Relaxed structures: P21/c Pb2O3(10-1) on Fm-3m CaS(100)

2 cells of Pb2O3(10-1) on 6 of CaS(100), with [010] along [001]; the film is strained by +0.4% and +0.4% in the plane and +0.0% along its normal. The learned potential PET-MAD placed the film on the substrate, for up to three pairs of terminations. DFT then relaxed up to 6 Å on each side of the interface, with the rest of the substrate held and the rest of the film rigid, and the same atoms of each slab alone.

The interface (42 Ca, 84 O, 56 Pb and 42 S atoms), relaxed in r2SCAN+rVV10:
224
Lattice="4.0193 4.0193 0 -12.0579 12.0579 0 0 0 53.76" pbc="T T F"
S -2.006 2.008 6.595
S -6.026 6.027 6.595
S -2.006 6.027 6.595
S -10.045 10.046 6.595
S -6.026 10.046 6.595
S -10.045 14.066 6.595
Ca -4.016 4.017 6.677
Ca 0.003 4.017 6.677
Ca -8.035 8.036 6.677
Ca -4.016 8.036 6.677
Ca -12.055 12.055 6.677
Ca -8.035 12.055 6.677
Ca -2.007 2.009 9.435
Ca -6.027 6.028 9.435
Ca -2.007 6.028 9.435
Ca -10.046 10.047 9.435
Ca -6.027 10.047 9.435
Ca -10.046 14.067 9.435
S 0 -0.001 9.47
S -4.019 4.019 9.47
S 0.001 4.019 9.47
S -8.038 8.038 9.47
S -4.019 8.038 9.47
S -8.038 12.057 9.47
Ca 0 0 12.293
S -2.01 2.01 12.293
S 2.01 2.01 12.293
Ca -4.019 4.019 12.293
Ca 0 4.019 12.293
S -6.029 6.029 12.293
S -2.01 6.029 12.293
Ca -8.039 8.039 12.293
Ca -4.019 8.039 12.293
S -10.048 10.048 12.293
S -6.029 10.048 12.293
Ca -8.039 12.058 12.293
S 0 0 15.135
Ca -2.01 2.01 15.135
Ca 2.01 2.01 15.135
S -4.019 4.019 15.135
S 0 4.019 15.135
Ca -6.029 6.029 15.135
Ca -2.01 6.029 15.135
S -8.039 8.039 15.135
S -4.019 8.039 15.135
Ca -10.048 10.048 15.135
Ca -6.029 10.048 15.135
S -8.039 12.058 15.135
Ca 0 0 17.977
S -2.01 2.01 17.977
S 2.01 2.01 17.977
Ca -4.019 4.019 17.977
Ca 0 4.019 17.977
S -6.029 6.029 17.977
S -2.01 6.029 17.977
Ca -8.039 8.039 17.977
Ca -4.019 8.039 17.977
S -10.048 10.048 17.977
S -6.029 10.048 17.977
Ca -8.039 12.058 17.977
Ca -6.007 10.02 20.75
S -4.005 4.029 20.821
S -0.027 3.99 20.772
Ca -6.014 6.024 20.807
Ca -1.999 6.042 20.808
Ca 1.983 6.004 20.758
S -3.984 8.013 20.815
S -4.021 12.056 20.803
Ca -10.069 13.996 20.848
S -8.054 12.01 20.865
Ca -6.049 14.022 20.859
S -8.068 16.012 20.869
S -5.955 10.004 23.407
S 1.879 6.015 23.525
Ca 0.001 3.896 23.559
S -10.104 13.902 23.62
Ca -3.954 4.071 23.725
S -5.95 5.981 23.675
S -1.961 6.111 23.709
Ca -4.058 8.095 23.746
Ca -8.002 11.846 23.735
Ca -3.969 11.977 23.678
Ca 3.823 3.948 23.77
S -6.071 13.931 24.141
O -0.653 3.812 25.735
O -3.925 11.217 25.95
O 2.531 4.463 26.028
O -4.612 8.091 26.046
O -7.226 10.322 25.967
O -3.507 4.054 26.056
Pb -2.232 2.405 26.362
Pb -1.862 5.785 26.469
Pb -5.806 6.232 26.517
O -10.342 13.588 26.878
Pb -8.553 9.047 26.959
Pb -5.331 9.829 26.974
Pb 0.916 3.413 27.172
Pb -11.525 11.788 27.22
Pb -8.08 12.552 27.189
O 0.324 5.454 27.675
O -9.34 10.802 27.873
O -5.867 11.753 27.97
O -0.935 2.61 28.216
O -6.854 8.738 28.29
O -3.938 9.675 28.758
O 2.207 3.606 28.912
O -5.039 6.514 29.228
O -11.109 12.505 29.387
O -7.985 13.29 29.435
O -1.954 7.204 29.584
Pb -6.972 7.249 29.931
Pb -0.998 1.293 29.991
Pb -4.211 4.386 30.012
Pb -10.095 10.402 30.123
Pb -3.774 7.99 30.236
Pb -0.624 4.829 30.292
Pb -6.575 10.78 30.328
Pb -9.777 14.01 30.318
O 1.225 6.038 30.833
O -4.718 12.019 30.831
O 0.321 2.66 31.041
O -5.707 8.689 31.041
O 3.217 3.611 31.441
O -2.812 9.64 31.441
O -3.773 6.577 32.002
O -9.802 12.606 32.002
O -0.699 7.712 32.425
O -6.728 13.741 32.425
O -1.385 4.669 32.654
O -7.414 10.698 32.654
Pb -2.596 2.787 33.12
Pb -8.625 8.816 33.12
Pb -5.424 5.641 33.151
Pb -11.453 11.67 33.151
Pb 1.059 3.278 33.55
Pb -2.14 6.445 33.505
Pb -4.97 9.307 33.55
Pb -8.169 12.474 33.505
O -0.148 1.388 34.008
O -6.176 7.417 34.008
O -2.845 8.391 34.233
O -8.874 14.42 34.233
O -3.788 5.498 34.65
O -9.817 11.527 34.65
O -0.731 6.462 35.217
O -6.76 12.491 35.217
O -1.857 3.392 35.62
O -7.886 9.421 35.62
O 1.202 4.055 35.868
O -4.826 10.084 35.868
Pb -0.934 1.262 36.321
Pb -6.963 7.291 36.321
Pb -3.802 4.086 36.36
Pb -9.831 10.115 36.36
Pb -0.581 4.816 36.709
Pb -3.443 7.641 36.748
Pb -6.61 10.845 36.709
Pb -9.472 13.67 36.748
O -1.565 8.86 37.208
O -7.594 14.889 37.208
O -2.525 5.506 37.451
O -8.554 11.535 37.451
O 0.371 6.458 37.851
O -5.658 12.486 37.851
O -0.591 3.395 38.413
O -6.62 9.424 38.413
O 2.484 4.529 38.835
O -3.545 10.558 38.835
O -4.232 7.516 39.064
O -10.261 13.544 39.064
Pb -5.442 5.633 39.53
Pb -11.471 11.662 39.53
Pb -2.242 2.458 39.562
Pb -8.271 8.487 39.562
Pb 1.043 3.263 39.915
Pb -4.986 9.292 39.915
Pb -1.787 6.125 39.96
Pb -7.816 12.154 39.96
O -2.994 4.234 40.418
O -9.023 10.263 40.418
O 0.338 5.208 40.643
O -5.691 11.237 40.643
O -0.606 2.316 41.06
O -6.635 8.345 41.06
O 2.451 3.279 41.627
O -3.577 9.308 41.627
O -4.703 6.238 42.03
O -10.732 12.267 42.03
O -1.627 6.87 42.219
O -7.656 12.899 42.219
Pb -3.779 4.101 42.721
Pb -9.808 10.13 42.721
Pb -0.593 0.895 42.816
Pb -6.622 6.924 42.816
Pb -3.391 7.642 43.062
Pb -9.42 13.671 43.062
Pb -0.197 4.485 43.185
Pb -6.226 10.514 43.185
O 1.696 5.672 43.763
O -4.333 11.701 43.763
O 0.734 2.354 43.89
O -5.295 8.383 43.89
O -2.445 9.225 44.226
O -8.474 15.254 44.226
O -3.509 6.073 44.617
O -9.538 12.102 44.617
O -0.447 7.155 45.129
O -6.476 13.184 45.129
O -0.944 4.195 45.513
O -6.973 10.224 45.513
Pb -5.124 5.174 46.018
Pb -11.153 11.202 46.018
Pb -2.374 2.492 46.055
Pb -1.97 5.988 46.106
Pb -8.403 8.521 46.055
Pb -7.999 12.017 46.106
Pb 1.318 2.768 46.209
Pb -4.711 8.797 46.209
O 0.148 0.985 46.606
O -5.88 7.013 46.606
O -2.567 7.88 46.9
O -8.596 13.909 46.9
O -3.308 4.716 47.12
O -9.337 10.745 47.12

The strained slab of P21/c Pb2O3(10-1) alone (84 O and 56 Pb atoms), relaxed in r2SCAN+rVV10:
140
Lattice="4.0193 4.0193 0 -12.0579 12.0579 0 0 0 34.56" pbc="T T F"
O -1.093 4.125 6.711
O -7.122 10.155 6.714
O 2.181 5 6.917
O -3.848 11.029 6.918
O 1.45 1.84 7.224
O -4.579 7.869 7.224
Pb -5.737 6.086 7.605
Pb -11.766 12.114 7.605
Pb -2.432 2.854 7.729
Pb -8.461 8.884 7.73
Pb 0.724 3.681 7.816
Pb -2.016 6.324 7.755
Pb -5.305 9.71 7.817
Pb -8.046 12.355 7.755
O -3.434 4.652 8.32
O -9.463 10.682 8.32
O 0.062 5.702 8.699
O -5.968 11.731 8.698
O -0.896 2.751 9.208
O -6.926 8.781 9.208
O 2.076 3.634 9.589
O -3.953 9.663 9.589
O -5.141 6.486 9.929
O -11.17 12.515 9.929
O -2.075 7.203 10.055
O -8.104 13.231 10.055
Pb -4.209 4.363 10.633
Pb -10.238 10.392 10.633
Pb -1.012 1.2 10.766
Pb -7.041 7.229 10.766
Pb -3.811 7.946 10.993
Pb -9.84 13.974 10.993
Pb -0.63 4.742 11.105
Pb -6.659 10.772 11.105
O 1.237 5.968 11.607
O -4.792 11.997 11.607
O 0.305 2.604 11.786
O -5.724 8.633 11.786
O 3.2 3.555 12.186
O -2.828 9.584 12.186
O -3.79 6.521 12.748
O -9.819 12.55 12.748
O -0.715 7.655 13.17
O -6.744 13.684 13.17
O -1.402 4.613 13.399
O -7.431 10.642 13.399
Pb -2.613 2.73 13.865
Pb -5.441 5.585 13.897
Pb -8.642 8.759 13.865
Pb -11.47 11.614 13.897
Pb 1.043 3.222 14.295
Pb -2.156 6.389 14.25
Pb -4.986 9.251 14.295
Pb -8.185 12.418 14.25
O -0.164 1.331 14.754
O -6.193 7.36 14.754
O -2.861 8.334 14.978
O -8.89 14.363 14.978
O -3.805 5.442 15.395
O -9.834 11.471 15.395
O -0.748 6.405 15.962
O -6.777 12.434 15.962
O -1.873 3.335 16.365
O -7.902 9.364 16.365
O 1.186 3.999 16.613
O -4.843 10.028 16.613
Pb -0.951 1.206 17.067
Pb -3.818 4.029 17.105
Pb -6.98 7.235 17.067
Pb -9.847 10.058 17.105
Pb -0.598 4.76 17.455
Pb -3.46 7.585 17.493
Pb -6.627 10.789 17.455
Pb -9.489 13.614 17.493
O -1.582 8.804 17.953
O -7.611 14.833 17.953
O -2.541 5.45 18.196
O -8.57 11.479 18.196
O 0.354 6.401 18.596
O -5.675 12.43 18.596
O -0.607 3.338 19.158
O -6.636 9.367 19.158
O 2.467 4.472 19.58
O -3.561 10.501 19.58
O -4.248 7.459 19.809
O -10.277 13.488 19.809
Pb -2.258 2.402 20.307
Pb -5.459 5.576 20.276
Pb -8.287 8.431 20.307
Pb -11.488 11.605 20.276
Pb 1.026 3.206 20.661
Pb -1.804 6.068 20.705
Pb -5.003 9.235 20.661
Pb -7.832 12.097 20.705
O -3.01 4.178 21.164
O -9.039 10.207 21.164
O 0.322 5.152 21.388
O -5.707 11.18 21.388
O -0.622 2.259 21.806
O -6.651 8.288 21.806
O 2.435 3.223 22.373
O -3.594 9.252 22.373
O -4.72 6.181 22.775
O -10.749 12.21 22.775
O -1.643 6.814 22.964
O -7.672 12.843 22.964
Pb -3.795 4.044 23.467
Pb -9.825 10.073 23.467
Pb -0.609 0.839 23.561
Pb -6.638 6.868 23.561
Pb -3.408 7.586 23.807
Pb -9.437 13.614 23.807
Pb -0.213 4.429 23.931
Pb -6.242 10.458 23.931
O 1.68 5.615 24.508
O -4.349 11.644 24.508
O 0.718 2.297 24.636
O -5.311 8.326 24.636
O -2.462 9.169 24.972
O -8.491 15.198 24.972
O -3.525 6.016 25.362
O -9.554 12.045 25.362
O -0.464 7.098 25.875
O -6.493 13.127 25.875
O -0.96 4.139 26.259
O -6.989 10.168 26.259
Pb -2.391 2.435 26.801
Pb -8.42 8.464 26.801
Pb -1.121 9.136 26.764
Pb -7.151 15.165 26.764
Pb -1.986 5.932 26.852
Pb -8.015 11.961 26.852
Pb 1.302 2.711 26.955
Pb -4.727 8.74 26.955
O 0.132 0.928 27.352
O -5.897 6.957 27.352
O -2.583 7.824 27.646
O -8.612 13.853 27.646
O -3.325 4.659 27.866
O -9.354 10.688 27.866
